Relaxed surfaces of KTaB2O6 (Pmn21)

Miller indices refer to the conventional cell with roughly a = 7.4 Å, b = 3.9 Å, c = 9.3 Å. A slab's termination, or an adsorbate's site, needn't be the most stable one. Unless it was free, the lattice is the bulk crystal's, which may come from another functional.

A (010) slab (12 B, 6 K, 36 O and 6 Ta atoms), relaxed in r2SCAN with the first 22 atoms held:
60
Lattice="7.4284 0 0 0 9.2862 0 0 0 28.528" pbc="T T F"
K 0 9.273 12.2
K 3.714 4.63 12.418
O 0 5.626 12.929
Ta 3.714 0.988 13.532
O 2.295 2.328 13.642
O 5.133 2.328 13.642
O 2.352 8.8 13.724
O 5.076 8.8 13.724
O 0 2.296 14.097
B 1.234 2.95 14.204
B 6.195 2.95 14.204
B 2.48 7.593 14.324
B 4.948 7.593 14.324
O 3.714 6.939 14.431
O 1.362 4.157 14.804
O 6.066 4.157 14.804
O 1.419 6.971 14.886
O 6.009 6.971 14.886
Ta 0 5.631 14.996
O 3.714 0.983 15.599
K 0 9.273 16.11
K 3.714 4.63 16.328
O 3.714 0.938 7.707
K 0 0.3 8.44
Ta 3.714 1.001 9.453
O 2.268 2.301 9.719
O 5.16 2.301 9.719
O 2.334 8.797 9.747
O 5.094 8.797 9.747
B 1.236 2.954 10.24
B 6.193 2.954 10.24
O 0 2.286 10.259
B 2.486 7.63 10.387
B 4.942 7.63 10.387
O 1.317 4.24 10.697
O 6.111 4.24 10.697
O 3.714 7.065 10.719
O 1.37 6.926 10.773
O 6.058 6.926 10.773
Ta 0 5.632 11.147
O 3.714 0.961 11.731
O 0 5.604 16.797
Ta 3.714 0.989 17.381
O 2.344 2.283 17.755
O 5.084 2.283 17.755
O 0 2.421 17.809
O 2.397 8.884 17.831
O 5.031 8.884 17.831
B 1.228 2.987 18.141
B 6.201 2.987 18.141
O 3.714 6.929 18.269
B 2.478 7.597 18.288
B 4.95 7.597 18.288
O 1.38 4.154 18.781
O 6.048 4.154 18.781
O 1.446 6.945 18.809
O 5.982 6.945 18.809
Ta 0 5.644 19.075
K 3.714 4.943 20.088
O 0 5.582 20.821

A (110) slab (12 B, 6 K, 36 O and 6 Ta atoms), relaxed in r2SCAN with the first 30 atoms held:
60
Lattice="8.3945 0 0 0 9.2862 0 0 0 28.7655" pbc="T T F"
K 3.236 4.63 11.884
O 1.41 2.328 12.307
B 0.209 2.95 12.31
Ta 7.143 5.631 12.436
O 1.423 8.8 12.405
Ta 2.717 0.988 12.87
O 0.043 4.157 12.9
O 0.056 6.971 12.999
B 1.257 7.593 12.996
K 6.624 9.273 13.421
O 3.922 2.328 13.628
O 2.299 6.939 13.665
O 3.833 8.8 13.674
O 6.285 5.626 14.066
B 3.44 7.593 14.145
B 4.599 2.95 14.62
O 1.754 0.983 14.7
O 5.741 2.296 15.1
O 4.206 4.157 15.091
O 4.118 6.971 15.137
K 1.415 4.63 15.344
O 7.984 2.328 15.766
B 6.783 2.95 15.769
Ta 5.322 5.631 15.896
O 7.996 8.8 15.865
Ta 0.896 0.988 16.33
O 6.617 4.157 16.36
O 6.629 6.971 16.459
B 7.83 7.593 16.456
K 4.803 9.273 16.881
O 4.132 1.419 8.041
O 3.141 8.491 9.478
Ta 4.458 0.673 9.561
O 5.845 8.542 9.643
K 0.399 8.505 9.767
B 3.092 7.294 10.192
O 5.652 2.112 10.36
B 5.6 7.427 10.396
O 2.035 6.596 10.522
O 4.398 6.839 10.636
B 6.423 2.859 11.145
O 6.678 6.901 11.083
O 3.441 1.121 11.204
O 6.217 4.202 11.468
O 7.563 2.262 11.706
O 0.477 6.905 17.06
O 1.822 8.845 17.298
O 4.598 5.765 17.561
B 1.616 7.502 17.62
O 1.361 2.258 17.683
O 3.641 2.196 18.13
O 6.004 1.953 18.243
B 2.439 2.784 18.37
O 2.387 6.755 18.405
B 4.947 2.65 18.573
K 7.641 3.861 18.999
O 2.195 3.898 19.122
Ta 3.581 5.316 19.204
O 4.898 3.847 19.287
O 3.908 6.062 20.725

A (110) slab (20 B, 10 K, 60 O and 10 Ta atoms), relaxed in r2SCAN with the first 30 atoms held:
100
Lattice="8.3945 0 0 0 9.2862 0 0 0 35.685" pbc="T T F"
K 1.415 4.63 15.344
O 7.984 2.328 15.766
B 6.783 2.95 15.769
Ta 5.322 5.631 15.896
O 7.996 8.8 15.865
Ta 0.896 0.988 16.33
O 6.617 4.157 16.36
O 6.629 6.971 16.459
B 7.83 7.593 16.456
K 4.803 9.273 16.881
O 2.101 2.328 17.088
O 0.478 6.939 17.125
O 2.012 8.8 17.134
O 4.464 5.626 17.526
B 1.619 7.593 17.605
B 2.778 2.95 18.08
O 8.328 0.983 18.159
O 3.92 2.296 18.56
O 2.385 4.157 18.551
O 2.297 6.971 18.597
K 7.989 4.63 18.804
O 6.163 2.328 19.226
B 4.962 2.95 19.229
O 6.175 8.8 19.325
Ta 3.501 5.631 19.355
Ta 7.47 0.988 19.789
O 4.796 4.157 19.82
O 4.808 6.971 19.919
B 6.009 7.593 19.916
K 2.982 9.273 20.341
O 3.787 1.391 8.172
Ta 4.217 0.787 9.733
O 2.913 8.516 9.785
O 5.595 8.618 9.841
K 0.169 8.863 9.978
O 5.562 2.132 10.294
B 3.007 7.391 10.516
B 5.465 7.43 10.488
O 4.258 6.79 10.723
O 6.588 6.864 11.027
B 6.367 2.858 11.081
O 1.929 6.781 11.115
O 3.134 1.462 11.197
O 6.138 4.153 11.456
O 7.522 2.21 11.571
K 3.317 4.373 11.787
B 0.134 2.866 12.265
Ta 7.179 5.601 12.387
O 1.47 8.741 12.42
O 0.151 4.213 12.481
B 1.516 7.281 12.461
O 1.139 2.157 12.763
O 0.189 6.791 12.795
Ta 2.618 0.894 12.947
K 7.034 0.034 13.406
O 2.466 6.781 13.487
O 3.899 8.723 13.468
O 3.893 2.276 13.668
O 6.275 5.655 13.954
B 3.512 7.499 13.989
B 4.594 2.919 14.616
O 1.876 0.858 14.798
O 5.757 2.288 15.097
O 4.243 4.153 15.079
O 4.179 6.986 15.081
O 0.219 2.343 20.604
O 7.035 6.931 20.588
O 0.154 8.796 20.606
O 2.522 5.501 20.887
B 8.198 7.562 21.069
O 6.517 1.012 21.731
B 0.886 2.855 21.696
O 0.505 6.919 22.017
O 1.931 2.138 22.198
O 0.498 4.08 22.217
K 5.758 4.677 22.279
Ta 1.78 5.537 22.738
O 4.208 2.148 22.89
O 3.258 6.8 22.922
B 2.881 2.637 23.224
O 4.246 8.856 23.204
Ta 5.613 0.958 23.298
O 2.927 4.098 23.265
B 4.264 7.51 23.42
K 1.081 9.016 23.898
O 5.27 6.853 24.114
O 6.654 8.796 24.229
O 1.263 6.105 24.488
O 2.469 2.138 24.57
B 6.425 7.501 24.604
O 6.204 2.221 24.658
O 0.139 2.147 24.962
B 1.39 2.748 25.169
B 7.327 2.786 25.197
O 7.23 6.775 25.391
K 4.229 4.22 25.707
O 7.197 3.975 25.844
O 1.485 3.873 25.9
Ta 0.18 5.43 25.952
O 0.611 6.034 27.513

A (001) slab (16 B, 8 K, 48 O and 8 Ta atoms), relaxed in r2SCAN with the first 46 atoms held:
80
Lattice="7.4284 0 0 0 7.8194 0 0 0 34.1324" pbc="T T F"
O 2.352 2.495 12.423
O 5.076 2.495 12.423
O 2.352 6.405 12.423
O 5.076 6.405 12.423
K 0 0.109 12.896
K 0 4.019 12.896
O 3.714 0.619 13.892
Ta 3.714 2.687 13.897
O 3.714 4.529 13.892
Ta 3.714 6.597 13.897
O 0 2.122 15.205
O 2.295 2.577 15.237
O 5.133 2.577 15.237
O 0 6.031 15.205
O 2.295 6.486 15.237
O 5.133 6.486 15.237
B 1.234 2.015 15.859
B 6.195 2.015 15.859
B 1.234 5.924 15.859
B 6.195 5.924 15.859
O 1.362 1.415 17.066
O 6.066 1.415 17.066
O 1.362 5.324 17.066
O 6.066 5.324 17.066
K 3.714 3.801 17.539
K 3.714 7.711 17.539
Ta 0 1.223 18.54
O 0 3.29 18.535
Ta 0 5.132 18.54
O 0 7.2 18.535
O 3.714 1.788 19.848
O 3.714 5.698 19.848
O 1.419 1.333 19.88
O 6.009 1.333 19.88
O 1.419 5.243 19.88
O 6.009 5.243 19.88
B 2.48 1.895 20.503
B 4.948 1.895 20.503
B 2.48 5.805 20.503
B 4.948 5.805 20.503
O 2.352 2.495 21.709
O 5.076 2.495 21.709
O 2.352 6.405 21.709
O 5.076 6.405 21.709
K 0 0.109 22.182
K 0 4.019 22.182
O 1.763 1.407 8.072
O 5.665 5.317 8.072
K 3.251 3.729 8.655
K 4.178 7.638 8.655
O 0.197 3.454 8.956
O 7.232 7.363 8.956
Ta 0.386 1.369 9.211
Ta 7.042 5.279 9.211
O 6.033 1.694 10.337
O 1.395 5.603 10.337
O 3.711 1.662 10.622
O 3.718 5.572 10.622
O 1.396 1.167 10.789
O 6.032 5.077 10.789
B 5.004 1.976 11.162
B 2.424 5.885 11.162
B 2.517 1.782 11.311
B 4.911 5.692 11.311
O 3.591 0.587 23.104
O 3.837 4.497 23.104
Ta 3.701 2.655 23.234
Ta 3.728 6.565 23.234
O 5.096 2.35 24.525
O 2.23 2.741 24.494
O 2.333 6.26 24.525
O 5.198 6.651 24.494
O 7.367 2.618 24.887
O 0.062 6.528 24.887
B 6.239 1.864 25.042
B 1.126 3.276 25.045
B 1.189 5.773 25.042
B 6.303 7.185 25.045
O 6.35 0.618 25.612
O 1.079 4.528 25.612

A (101) slab (8 B, 4 K, 24 O and 4 Ta atoms), relaxed in r2SCAN with the first 16 atoms held:
40
Lattice="3.9097 0 0 0 11.8918 0 0 0 25.3592" pbc="T T F"
B 1.895 5.718 10.924
B 2.015 11.664 10.924
O 2.577 0.921 11.365
O 1.333 6.867 11.365
O 0.619 2.858 11.632
Ta 2.687 2.855 11.635
Ta 1.223 8.8 11.635
O 3.29 8.804 11.632
O 2.495 4.856 11.778
O 1.415 10.802 11.778
O 2.577 2.694 13.581
O 1.333 8.64 13.581
K 3.801 0.01 13.911
K 0.109 5.956 13.911
B 2.015 2.871 14.798
B 1.895 8.817 14.798
O 1.669 3.921 7.695
O 2.241 9.867 7.695
K 3.794 1.985 7.839
K 0.116 7.931 7.839
B 1.977 4.202 8.935
B 1.933 10.148 8.935
O 1.779 5.46 9.567
O 2.131 11.406 9.567
O 2.536 3.204 9.759
O 1.374 9.15 9.759
O 2.087 4.109 15.442
O 1.823 10.055 15.442
O 1.419 1.795 15.494
O 2.49 7.741 15.494
B 1.994 4.347 16.815
B 1.915 10.293 16.815
O 2.455 5.538 17.25
O 1.455 11.484 17.25
Ta 1.299 1.506 17.353
Ta 2.611 7.451 17.353
O 1.478 3.413 17.646
O 2.432 9.359 17.646
O 3.364 1.461 17.744
O 0.546 7.407 17.744

A (213) slab (24 B, 12 K, 72 O and 12 Ta atoms), relaxed in r2SCAN with the first 43 atoms held:
120
Lattice="10.7854 0 0 -2.2818 12.3083 0 0 0 27.4864" pbc="T T F"
K 2.913 1.807 11.564
O 8.054 9.267 11.58
B 3.445 5.491 11.843
O 8.676 2.789 11.952
O 4.373 4.458 12.033
O -0.338 10.489 12.224
B 5.335 11.301 12.239
O 7.633 6.663 12.335
O 0.287 4.013 12.594
K 0.197 6.979 12.693
Ta 6.555 8.336 12.657
O 5.658 10.072 12.704
O 8.14 0.113 12.79
Ta 7.341 1.96 12.912
O 2.922 6.191 12.877
B 0.8 10.707 12.921
O 6.283 3.596 13.073
B 5.145 4.317 13.193
O 1.573 9.578 13.222
O 1.147 11.95 13.331
K 0.079 0.039 13.595
O 5.22 7.499 13.611
B 0.611 3.724 13.875
O 5.842 1.022 13.984
O 1.538 2.691 14.065
O 7.613 8.722 14.256
B 2.5 9.533 14.271
O 4.798 4.895 14.367
O 8.238 2.246 14.626
K 8.148 5.211 14.724
Ta 3.721 6.568 14.689
O 2.824 8.305 14.735
O 3.023 10.654 14.821
Ta 4.506 0.192 14.944
O 0.088 4.424 14.909
B 8.751 8.94 14.953
O 3.449 1.829 15.105
B 2.31 2.55 15.225
O -1.262 7.811 15.254
O -1.687 10.183 15.363
O 2.385 5.732 15.643
K 5.748 10.58 15.627
B 8.562 1.956 15.907
O 3.694 0.732 7.553
O 2.739 5.159 7.567
B 3.606 1.837 8.222
O 3.011 10.233 8.331
O 9.265 7.489 8.393
K 5.795 10.889 8.461
O 7.329 1.381 8.601
B 8.252 8.405 8.594
O 6.903 8.044 8.672
Ta 1.799 11.445 8.74
O 0.787 6.989 8.773
O 8.557 9.698 8.853
O 3.554 2.787 9.007
B 8.499 1.687 9.084
Ta 1.913 5.489 9.054
B -0.382 7.593 9.173
O 9.431 0.645 9.401
O 8.993 2.975 9.409
O 0.319 10.676 9.411
K 6.202 3.614 9.478
O 0.733 4.184 9.659
B 6.568 7.38 9.846
O 7.204 6.16 10.051
O 4.75 0.021 10.246
B 10.482 0.702 10.264
O -0.412 8.274 10.35
O 3.107 5.813 10.541
Ta -1.365 10.038 10.624
O -1.975 11.836 10.575
O 5.777 7.938 10.791
B 5.947 0.209 10.922
O 0.164 1.816 10.889
Ta 10.081 3.612 10.868
K 3.237 8.738 10.953
O 9.166 5.342 11.066
B 8.004 6.042 11.187
O 4.38 11.365 11.207
O 6.233 1.437 11.347
O 0.85 11.541 16.032
O 9.444 0.889 16.062
O 4.733 6.938 16.272
O 1.98 3.139 16.397
B -0.403 7.752 16.359
O 5.584 0.363 16.742
Ta 1.046 4.869 16.778
O -0.026 6.491 16.756
O 0.714 0.168 16.943
O 8.063 2.693 16.942
K 4.606 3.847 17.025
B 10.354 0.84 17.135
O -0.028 8.835 17.065
Ta -0.533 10.801 17.092
O 6.548 6.135 17.463
B 5.229 6.568 17.472
B 5.077 0.984 17.742
O 5.777 9.206 17.875
O 2.316 5.366 18.147
O 8.454 10.113 18.135
O 0.016 4.085 18.191
O 10.083 1.513 18.272
B 7.565 6.146 18.387
O 8.345 5.084 18.537
O 4.56 1.688 18.617
Ta 9.105 3.233 18.566
O 4.464 6.324 18.559
B 3.033 6.463 18.691
K 2.622 9.882 18.659
O 0.231 11.104 18.685
Ta 7.178 9.145 18.935
K 1.929 1.39 19.134
O 7.823 7.342 19.07
O 2.462 7.452 19.302
K -0.034 6.89 19.472
O 8.661 2.867 20.202
O 6.527 9.995 20.607
B 5.316 10.477 20.672
O 4.168 10.899 20.662

A (311) slab (24 B, 12 K, 72 O and 12 Ta atoms), relaxed in r2SCAN with the first 59 atoms held:
120
Lattice="10.0757 0 0 -4.5513 13.1164 0 0 0 30.1962" pbc="T T F"
O 5.572 5.934 12.117
O 6.942 2.021 12.212
Ta -1.081 6.318 12.381
O 3.908 10.56 12.511
K -4.521 13.029 12.486
K 2.708 6.637 12.6
Ta 5.664 0.872 13.145
O 6.045 9.734 13.075
B 1.984 3.082 13.166
B 6.217 5.363 13.222
B 4.7 9.731 13.229
B -1.05 11.831 13.159
O 7.562 5.221 13.279
O -1.888 7.887 13.459
O 2.863 3.996 13.639
O -1.406 10.604 13.604
O -0.171 12.6 13.843
O 0.111 6.027 13.902
O 1.422 2.092 13.984
O 4.945 2.27 14.105
O 4.055 8.904 14.158
O 5.425 4.99 14.253
Ta -2.598 9.288 14.421
K 8.589 2.883 14.527
O 6.942 0.413 14.551
K 1.191 9.606 14.64
O 4.528 12.703 15.116
B 1.984 1.684 15.2
Ta 4.147 3.842 15.186
B 0.467 6.051 15.207
O 6.045 8.191 15.32
B 4.7 8.333 15.263
B 3.182 12.701 15.27
O -3.405 10.857 15.5
O 1.628 0.457 15.645
O 1.346 6.966 15.68
O 2.863 2.453 15.884
O -1.406 8.996 15.943
O -0.095 5.062 16.024
O 3.428 5.239 16.146
O 2.538 11.874 16.198
O 3.908 7.96 16.294
Ta -4.115 12.257 16.462
O 5.425 3.383 16.592
K 7.072 5.853 16.568
K -0.326 12.576 16.681
O 7.562 2.557 17.157
B 0.467 4.654 17.241
Ta 2.63 6.812 17.226
B -1.05 9.021 17.248
B 6.217 2.554 17.31
B 3.182 11.303 17.303
O 4.528 11.161 17.361
O 9.705 0.71 17.54
O 0.111 3.427 17.686
O -0.171 9.936 17.721
O 1.346 5.423 17.925
O -2.923 11.966 17.984
O -1.612 8.032 18.065
K -1.603 12.449 7.879
O 0.23 10.784 8.004
O 6.473 4.155 8.433
K 7.2 6.563 8.389
B 0.785 10.216 8.993
B 7.372 3.518 9.12
O 1.42 3.36 9.171
O 8.733 3.854 9.286
O 2.136 10.603 9.526
K 4.175 2.962 9.662
O 0.242 9.169 9.801
O 7.005 2.369 9.913
O 2.751 0.5 10.041
O 5.493 7.424 10.252
Ta 0.178 3.445 10.403
O 9.062 1.959 11.137
B 7.685 2.1 11.055
O 7.614 6.634 11.107
B 6.184 6.738 11.098
B 0.435 8.865 11.092
B 3.307 0.253 11.186
Ta 2.471 10.927 11.303
O -0.082 5.122 11.357
O 4.379 0.984 11.726
O 0.147 7.734 11.714
O 1.501 3.093 11.918
O 1.146 9.805 11.945
O 2.018 12.55 11.857
O -1.682 12.285 12.028
O 5.606 1.682 18.2
O 2.363 10.784 18.238
K 5.679 8.949 18.288
Ta 8.899 2.094 18.38
O 4.103 6.185 18.465
K 2.959 2.353 18.628
O 2.29 8.094 18.603
O 6.187 5.088 18.877
B 4.79 5.273 19.146
Ta 1.146 9.568 19.123
B 6.232 0.897 19.208
O 7.593 1.011 19.292
B -2.642 11.831 19.303
B -1.391 7.876 19.538
O 8.549 3.432 19.913
O -1.549 6.405 19.881
O -0.054 8.287 19.85
O -3.215 10.735 19.931
O -1.734 12.658 19.901
O 5.453 0.141 19.96
O 4.274 4.564 20.193
Ta 7.498 4.934 20.213
O -2.423 8.566 20.289
B -2.316 9.894 20.603
O 1.19 10.622 20.641
K 1.958 6.252 21.005
Ta -0.206 12.01 21.056
O -1.365 10.45 21.37
B 4.761 4.977 21.533
O 6.229 4.893 21.561
O 3.975 5.441 22.408
O -0.122 12.742 22.608

A (100) slab (8 B, 4 K, 24 O and 4 Ta atoms), relaxed in r2SCAN with the first 14 atoms held:
40
Lattice="3.9097 0 0 0 9.2862 0 0 0 29.5407" pbc="T T F"
O 2.122 2.347 12.913
K 0.109 4.656 12.913
Ta 1.223 8.299 12.913
O 3.29 8.303 12.913
B 2.015 1.693 14.147
O 1.415 0.486 14.275
O 1.333 6.958 14.332
O 2.577 2.315 15.208
O 2.495 5.129 15.265
B 1.895 6.336 15.394
K 3.801 0.013 16.627
O 0.619 3.66 16.627
Ta 2.687 3.656 16.627
O 1.788 6.991 16.627
O 2.829 1.493 7.844
O 2.819 4.758 7.939
K 0.852 9.259 8.64
Ta 2.862 2.92 8.884
B 2.59 5.581 8.914
O 0.875 3.138 9.059
O 2.015 6.869 9.085
O 2.717 5.252 10.334
B 1.983 6.44 10.438
O 2.818 2.197 10.694
O 1.335 6.919 11.475
O 1.446 0.46 11.58
B 2.107 1.644 11.687
B 1.803 6.287 17.853
O 2.464 5.103 17.961
O 2.575 2.275 18.065
O 1.091 6.84 18.847
B 1.927 1.797 19.103
O 1.192 0.609 19.207
O 1.895 2.225 20.456
O 3.035 7.781 20.482
B 1.32 0.938 20.627
Ta 1.047 7.563 20.656
K 3.058 4.616 20.901
O 1.091 0.115 21.602
O 1.081 6.136 21.696

A (211) slab (16 B, 8 K, 48 O and 8 Ta atoms), relaxed in r2SCAN with the first 37 atoms held:
80
Lattice="10.0757 0 0 -3.0342 10.3498 0 0 0 28.4201" pbc="T T F"
Ta 0.436 3.717 11.989
B 3.501 0.39 12.121
O 2.863 7.079 12.075
K 4.225 3.987 12.266
B 7.734 2.616 12.625
O 9.079 2.465 12.653
O -0.095 9.608 12.727
O 4.38 1.193 12.765
O 3.428 9.758 12.881
O 5.425 7.85 12.953
O 7.562 6.929 13.343
O 1.628 3.132 13.423
O -0.371 5.043 13.355
K -3.004 10.276 13.415
B 6.217 6.896 13.493
O 6.942 2.047 13.563
B 0.467 8.968 13.839
O 0.111 7.678 14.033
O 5.572 5.902 14.241
Ta 5.664 0.737 14.25
Ta -1.081 6.226 14.575
B 1.984 2.899 14.707
O 1.346 9.588 14.661
K 2.708 6.496 14.852
O 7.562 4.974 15.24
B 6.217 5.125 15.211
O 1.422 1.768 15.313
O 2.863 3.702 15.351
O 6.942 0.01 15.539
O 4.945 1.918 15.468
O -1.888 7.552 15.941
O 6.045 9.438 15.929
K 8.589 2.436 16.002
O 0.111 5.641 16.009
O 5.425 4.556 16.149
B 4.7 9.405 16.079
B 1.984 1.128 16.425
O 7.876 2.194 7.805
K -1.179 4.431 8.113
K 5.5 0.743 8.233
O 2.887 1.575 8.247
B 8.825 1.461 8.314
O 0.097 1.83 8.496
O 8.512 0.161 8.84
O 0.843 8.987 8.903
Ta 1.683 1.227 9.465
B 1.61 8.366 9.716
B 6.273 9.859 9.715
O -2.434 9.898 9.753
O 2.891 8.832 10.193
O 7.025 5.402 10.326
O 1.262 7.09 10.295
K -1.424 7.555 10.501
O 1.295 2.66 10.74
O 5.63 9.139 10.718
O -0.969 4.339 10.828
O 2.996 0.705 10.927
B 7.697 4.475 10.932
B 1.913 6.452 11.294
O 1.679 5.16 11.59
Ta 4.057 8.578 11.652
O 7.085 3.483 11.781
O -1.258 10.055 16.521
Ta 4.168 3.17 16.654
O 4.148 8.418 16.886
Ta 7.472 8.809 16.943
O 3.146 1.581 17.036
B 0.57 5.116 17.168
K 1.411 9.317 17.287
O 0.094 3.865 17.495
O 0.757 1.6 17.691
O 1.538 5.8 17.867
B 4.827 7.592 17.852
B 0.921 2.875 18.104
O 6.159 7.995 18.104
O 4.379 3.769 18.413
O 4.177 6.587 18.403
O 1.87 3.395 18.935
Ta 2.963 5.036 19.038
O 2.848 5.423 20.712
